Relaxed surfaces of GaAsSe3 (Cmc21)

Miller indices refer to the conventional cell with roughly a = 3.8 Å, b = 19.6 Å, c = 6.3 Å. A slab's termination, or an adsorbate's site, needn't be the most stable one. Unless it was free, the lattice is the bulk crystal's, which may come from another functional.

A (010) slab (4 As, 4 Ga and 12 Se atoms), relaxed in r2SCAN+rVV10:
20
Lattice="3.872 0 0 0 6.3383 0 0 0 31.5798" pbc="T T F"
Se 0 4.276 7.049
Se 1.936 0.947 7.611
Ga 1.936 3.249 8.196
As 0 6.02 8.962
Se 1.936 4.511 10.233
Se 0 1.334 11.274
As 1.936 2.851 12.527
Ga 0 0.096 13.329
Se 0 4.12 13.873
Se 1.936 1.131 14.469
Se 1.936 4.301 17.111
Se 0 0.951 17.706
Ga 0 3.265 18.251
As 1.936 6.02 19.052
Se 0 4.503 20.306
Se 1.936 1.341 21.347
As 0 2.851 22.617
Ga 1.936 0.08 23.384
Se 1.936 4.116 23.968
Se 0 1.107 24.53

A (010) slab (6 As, 6 Ga and 18 Se atoms), relaxed in r2SCAN+rVV10 with the first 10 atoms held:
30
Lattice="3.872 0 0 0 6.3383 0 0 0 41.6829" pbc="T T F"
Se 1.936 4.311 17.073
Se 0 0.925 17.662
Ga 0 3.258 18.244
As 1.936 6.022 19.056
Se 0 4.506 20.332
Se 1.936 1.337 21.351
As 0 2.852 22.627
Ga 1.936 0.088 23.438
Se 1.936 4.095 24.021
Se 0 1.142 24.61
Se 0 4.276 7.049
Se 1.936 0.947 7.611
Ga 1.936 3.249 8.196
As 0 6.02 8.962
Se 1.936 4.511 10.233
Se 0 1.334 11.274
As 1.936 2.851 12.527
Ga 0 0.096 13.329
Se 0 4.12 13.873
Se 1.936 1.131 14.469
Se 0 4.301 27.214
Se 1.936 0.951 27.809
Ga 1.936 3.265 28.354
As 0 6.02 29.155
Se 1.936 4.503 30.409
Se 0 1.341 31.45
As 1.936 2.851 32.721
Ga 0 0.08 33.487
Se 0 4.116 34.071
Se 1.936 1.107 34.633
